Relaxed structures: I-42m Cu2CdSnTe4(001) on P42/mnm GeO2(100)

2 cells of Cu2CdSnTe4(001) on 6 of GeO2(100), with [110] along [001]; the film is strained by +0.1% and −1.8% in the plane and +1.2% along its normal. The learned potential PET-MAD placed the film on the substrate, for up to three pairs of terminations. DFT then relaxed up to 6 Å on each side of the interface, with the rest of the substrate held and the rest of the film rigid, and the same atoms of each slab alone.

The interface (8 Cd, 16 Cu, 48 Ge, 96 O, 8 Sn and 32 Te atoms), relaxed in r2SCAN+rVV10:
208
Lattice="8.6258 0 0 0 8.7991 0 0 0 56" pbc="T T F"
O 2.874 1.603 7.051
O 5.75 1.603 7.051
O 8.625 1.603 7.051
O 2.874 6.002 7.051
O 5.75 6.002 7.051
O 8.625 6.002 7.051
Ge 1.437 2.125 8.023
Ge 4.312 2.125 8.023
Ge 7.187 2.125 8.023
Ge 1.437 6.524 8.023
Ge 4.312 6.524 8.023
Ge 7.187 6.524 8.023
O 0 3.203 8.794
O 2.876 3.203 8.794
O 5.751 3.203 8.794
O 0 7.603 8.794
O 2.876 7.603 8.794
O 5.751 7.603 8.794
O 1.438 0.923 9.408
O 4.313 0.923 9.408
O 7.188 0.923 9.408
O 1.438 5.323 9.408
O 4.313 5.323 9.408
O 7.188 5.323 9.408
Ge 0 0.002 10.222
Ge 2.875 0.002 10.222
Ge 5.751 0.002 10.222
Ge 0 4.402 10.222
Ge 2.875 4.402 10.222
Ge 5.751 4.402 10.222
O 1.438 3.545 11.066
O 4.313 3.545 11.066
O 7.189 3.545 11.066
O 1.438 7.944 11.066
O 4.313 7.944 11.066
O 7.189 7.944 11.066
O 0 1.345 11.574
O 2.875 1.345 11.574
O 5.751 1.345 11.574
O 0 5.744 11.574
O 2.875 5.744 11.574
O 5.751 5.744 11.574
Ge 1.438 2.2 12.425
Ge 4.313 2.2 12.425
Ge 7.188 2.2 12.425
Ge 1.438 6.599 12.425
Ge 4.313 6.599 12.425
Ge 7.188 6.599 12.425
O 0 3.055 13.28
O 2.875 3.055 13.28
O 5.751 3.055 13.28
O 0 7.455 13.28
O 2.875 7.455 13.28
O 5.751 7.455 13.28
O 1.438 0.856 13.769
O 4.313 0.856 13.769
O 7.188 0.856 13.769
O 1.438 5.255 13.769
O 4.313 5.255 13.769
O 7.188 5.255 13.769
Ge 0 0 14.625
Ge 2.875 0 14.625
Ge 5.751 0 14.625
Ge 0 4.4 14.625
Ge 2.875 4.4 14.625
Ge 5.751 4.4 14.625
O 1.438 3.544 15.48
O 4.313 3.544 15.48
O 7.188 3.544 15.48
O 1.438 7.943 15.48
O 4.313 7.943 15.48
O 7.188 7.943 15.48
O 0 1.344 15.969
O 2.875 1.344 15.969
O 5.751 1.344 15.969
O 0 5.744 15.969
O 2.875 5.744 15.969
O 5.751 5.744 15.969
Ge 1.438 2.2 16.824
Ge 4.313 2.2 16.824
Ge 7.188 2.2 16.824
Ge 1.438 6.599 16.824
Ge 4.313 6.599 16.824
Ge 7.188 6.599 16.824
O 0 3.055 17.68
O 2.875 3.055 17.68
O 5.751 3.055 17.68
O 0 7.455 17.68
O 2.875 7.455 17.68
O 5.751 7.455 17.68
O 1.438 0.856 18.168
O 4.313 0.856 18.168
O 7.188 0.856 18.168
O 1.438 5.255 18.168
O 4.313 5.255 18.168
O 7.188 5.255 18.168
Ge 0 0 19.024
Ge 2.875 0 19.024
Ge 5.751 0 19.024
Ge 0 4.4 19.024
Ge 2.875 4.4 19.024
Ge 5.751 4.4 19.024
O 1.441 3.537 19.87
O 4.311 3.539 19.872
O 7.192 3.543 19.871
O 1.438 7.938 19.87
O 4.309 7.945 19.878
O 7.186 7.942 19.867
O 0.008 1.335 20.392
O 2.874 1.337 20.398
O 5.753 1.343 20.378
O 2.879 5.742 20.397
O 5.742 5.735 20.389
O 8.624 5.745 20.376
Ge 1.446 2.203 21.239
Ge 4.316 2.202 21.228
Ge 7.194 2.211 21.221
Ge 1.436 6.606 21.229
Ge 4.305 6.61 21.24
Ge 7.181 6.608 21.214
O 0.021 3.124 22.037
O 5.753 3.134 22.023
O 5.739 7.524 22.04
O 8.617 7.53 22.021
O 2.884 3.121 22.059
O 2.866 7.527 22.063
O 7.175 1.008 22.638
O 7.202 5.413 22.639
O 1.427 0.991 22.706
O 4.308 1.006 22.66
O 1.446 5.396 22.656
O 4.318 5.392 22.693
Ge 0.035 4.34 23.421
Ge 2.903 4.328 23.45
Ge 5.796 4.344 23.396
Ge 5.716 8.747 23.411
Ge 8.582 8.738 23.395
Ge 2.846 8.722 23.483
O 7.223 3.735 24.324
O 4.387 3.714 24.398
O 1.466 3.77 24.402
O 1.348 8.058 24.376
O 4.304 8.163 24.395
O 7.152 8.184 24.362
Cu 0.992 6.586 25.882
Cu 4.721 2.297 25.961
Te 7.258 6.178 26.489
Te 2.412 1.662 26.56
Te 7.076 1.782 26.565
Te 3.308 6.11 26.629
Cd 2.922 3.884 28.285
Sn 7.273 3.995 28.251
Sn 2.938 8.329 28.283
Cd 7.207 8.367 28.285
Te 0.76 3.941 30.08
Te 5.124 3.95 30.058
Te 0.775 8.336 30.064
Te 5.06 8.351 30.097
Cu 0.767 1.743 31.394
Cu 5.082 1.747 31.389
Cu 0.769 6.147 31.389
Cu 5.08 6.143 31.394
Te 7.235 1.722 32.774
Te 2.929 1.767 32.768
Te 2.922 6.122 32.774
Te 7.241 6.166 32.768
Sn 2.928 3.943 34.526
Cd 7.236 3.946 34.516
Cd 2.923 8.345 34.516
Sn 7.241 8.342 34.526
Te 0.783 3.944 36.309
Te 5.065 3.946 36.315
Te 0.752 8.345 36.315
Te 5.096 8.344 36.309
Cu 0.769 1.747 37.638
Cu 5.08 1.743 37.644
Cu 0.767 6.143 37.644
Cu 5.082 6.147 37.638
Te 2.922 1.722 39.024
Te 7.241 1.767 39.017
Te 7.235 6.122 39.024
Te 2.929 6.166 39.017
Cd 2.923 3.946 40.765
Sn 7.241 3.943 40.776
Sn 2.928 8.342 40.776
Cd 7.236 8.345 40.765
Te 0.752 3.946 42.565
Te 5.096 3.944 42.558
Te 0.783 8.344 42.558
Te 5.065 8.345 42.565
Cu 0.767 1.743 43.893
Cu 5.082 1.747 43.888
Cu 0.769 6.147 43.888
Cu 5.08 6.143 43.893
Te 7.244 1.738 45.264
Te 2.918 1.754 45.259
Te 2.931 6.137 45.264
Te 7.231 6.153 45.259
Sn 2.928 3.941 46.999
Sn 7.241 8.341 46.999
Cd 7.241 3.944 47.058
Cd 2.928 8.343 47.058
Cu 0.756 1.765 48.8
Te 5.028 3.742 48.808
Te 0.827 4.186 48.806
Cu 5.069 6.164 48.8
Te 0.715 8.142 48.808
Te 5.14 8.585 48.806

The strained slab of I-42m Cu2CdSnTe4(001) alone (8 Cd, 16 Cu, 8 Sn and 32 Te atoms), relaxed in r2SCAN+rVV10:
64
Lattice="8.6258 0 0 0 8.7991 0 0 0 35.84" pbc="T T F"
Te 2.675 1.729 6.773
Cu 5.081 1.802 6.776
Te 7.487 1.864 6.772
Te 6.987 6.129 6.773
Cu 0.768 6.201 6.776
Te 3.174 6.263 6.772
Cd 2.924 3.997 8.478
Cd 7.237 8.396 8.478
Sn 7.239 3.996 8.57
Sn 2.926 8.396 8.57
Te 0.778 4.005 10.329
Te 5.072 3.988 10.327
Te 0.759 8.388 10.327
Te 5.091 8.405 10.329
Cu 0.766 1.795 11.649
Cu 5.081 1.799 11.643
Cu 0.768 6.199 11.643
Cu 5.079 6.195 11.649
Te 2.927 1.819 13.022
Te 7.234 1.774 13.028
Te 2.921 6.174 13.028
Te 7.24 6.218 13.022
Sn 2.926 3.995 14.78
Cd 7.234 3.998 14.77
Cd 2.921 8.397 14.77
Sn 7.239 8.394 14.78
Te 0.782 3.996 16.563
Te 5.064 3.998 16.569
Te 0.751 8.397 16.569
Te 5.095 8.396 16.563
Cu 0.768 1.799 17.892
Cu 5.079 1.795 17.898
Cu 0.766 6.195 17.898
Cu 5.081 6.199 17.892
Te 2.921 1.774 19.278
Te 7.24 1.819 19.272
Te 2.927 6.218 19.272
Te 7.234 6.174 19.278
Cd 2.921 3.998 21.02
Sn 7.239 3.995 21.03
Sn 2.926 8.394 21.03
Cd 7.234 8.397 21.02
Te 0.751 3.998 22.819
Te 5.095 3.996 22.812
Te 0.782 8.396 22.812
Te 5.064 8.397 22.819
Cu 0.766 1.795 24.148
Cu 5.081 1.799 24.142
Cu 0.768 6.199 24.142
Cu 5.079 6.195 24.148
Te 2.916 1.806 25.514
Te 7.243 1.79 25.518
Te 2.93 6.189 25.518
Te 7.229 6.205 25.514
Sn 2.926 3.993 27.253
Cd 7.24 3.996 27.312
Cd 2.927 8.395 27.312
Sn 7.239 8.393 27.253
Cu 0.755 1.817 29.054
Te 5.027 3.794 29.063
Te 0.826 4.238 29.06
Cu 5.067 6.216 29.054
Te 0.714 8.194 29.063
Te 5.138 8.637 29.06
